Relaxed surfaces of HfB12 (Fm-3m)

Miller indices refer to the conventional cell with roughly a = 7.4 Å. A slab's termination, or an adsorbate's site, needn't be the most stable one. Unless it was free, the lattice is the bulk crystal's, which may come from another functional.

A (100) slab with CO added as an adsorbate (B24CHf2O), relaxed in RPBE with the first 13 atoms held:
28
Lattice="5.2537 0 0 0 5.2537 0 0 0 21.1686" pbc="T T F"
B 2.375 1.084 6.118
B 1.084 2.375 6.118
B 4.664 2.566 6.384
B 2.566 4.664 6.384
Hf 0.056 0.056 6.588
B 3.625 3.625 7.325
B 3.56 1.718 7.38
B 1.718 3.56 7.38
B 1.801 1.801 7.603
B 0.892 0.892 8.704
B 4.362 0.892 8.704
B 0.892 4.362 8.704
B 4.362 4.362 8.704
Hf 2.667 2.621 9.666
B 5.25 1.82 9.956
B 0.008 3.535 10.006
B 1.772 5.195 10
B 3.473 5.181 10.01
B 4.412 0.911 11.261
B 0.908 0.985 11.252
B 0.846 4.489 11.338
B 4.363 4.391 11.36
B 1.941 1.852 12.211
B 3.555 2.013 12.174
C 4.072 3.508 12.663
B 1.091 3.639 12.774
B 2.648 3.052 13.056
O 5.206 3.393 13.531

A (100) slab with CO added as an adsorbate (B24CHf2O), relaxed in RPBE with the first 13 atoms held:
28
Lattice="5.2537 0 0 0 5.2537 0 0 0 21.1686" pbc="T T F"
B 3.234 3.234 6.329
B 3.622 1.644 6.398
B 2.026 2.026 6.362
B 1.644 3.622 6.398
B 4.574 0.687 7.289
B 0.687 4.574 7.289
B 1.032 1.032 7.408
B 4.224 4.224 7.4
B 1.784 0 8.704
B 3.47 0 8.704
B 0 1.784 8.704
Hf 2.627 2.627 8.704
B 0 3.47 8.704
B 4.34 4.34 9.895
B 0.88 0.88 9.99
B 4.343 0.9 9.96
B 0.9 4.344 9.96
B 3.456 3.456 11.013
B 1.698 1.698 11.249
B 3.553 1.71 11.288
B 1.71 3.553 11.288
Hf 5.182 5.182 12.182
B 4.248 2.913 12.431
B 2.912 4.248 12.431
B 2.708 0.801 12.525
B 0.801 2.709 12.525
C 1.484 1.484 13.283
O 0.654 0.655 13.963

A (100) slab with C added as an adsorbate (B24CHf2), relaxed in RPBE with the first 13 atoms held:
27
Lattice="5.2537 0 0 0 5.2537 0 0 0 21.1686" pbc="T T F"
B 3.234 3.234 6.329
B 3.622 1.644 6.398
B 2.026 2.026 6.362
B 1.644 3.622 6.398
B 4.574 0.687 7.289
B 0.687 4.574 7.289
B 1.032 1.032 7.408
B 4.224 4.224 7.4
B 1.784 0 8.704
B 3.47 0 8.704
B 0 1.784 8.704
Hf 2.627 2.627 8.704
B 0 3.47 8.704
B 4.333 4.333 9.9
B 0.883 0.883 9.999
B 4.344 0.89 9.964
B 0.891 4.344 9.964
B 3.424 3.424 11
B 1.673 1.673 11.326
B 3.544 1.685 11.296
B 1.685 3.544 11.296
Hf 5.187 5.188 12.123
B 2.662 0.728 12.535
B 0.729 2.661 12.535
B 4.183 2.919 12.454
B 2.921 4.181 12.456
C 1.354 1.353 13.063

A (100) slab with C added as an adsorbate (B24CHf2), relaxed in RPBE with the first 13 atoms held:
27
Lattice="5.2537 0 0 0 5.2537 0 0 0 21.1686" pbc="T T F"
B 3.234 3.234 6.329
B 3.622 1.644 6.398
B 2.026 2.026 6.362
B 1.644 3.622 6.398
B 4.574 0.687 7.289
B 0.687 4.574 7.289
B 1.032 1.032 7.408
B 4.224 4.224 7.4
B 1.784 0 8.704
B 3.47 0 8.704
B 0 1.784 8.704
Hf 2.627 2.627 8.704
B 0 3.47 8.704
B 4.337 0.894 9.931
B 0.895 0.889 9.997
B 0.909 4.353 9.976
B 4.348 4.376 9.957
B 3.472 1.744 11.101
B 3.46 3.519 11.092
B 1.68 1.7 11.291
B 1.67 3.566 11.316
Hf 5.101 0.005 12.135
B 0.666 2.624 12.29
B 4.17 2.63 12.437
B 2.901 1.363 12.69
B 2.922 3.883 12.709
C 3.169 0.003 13.217
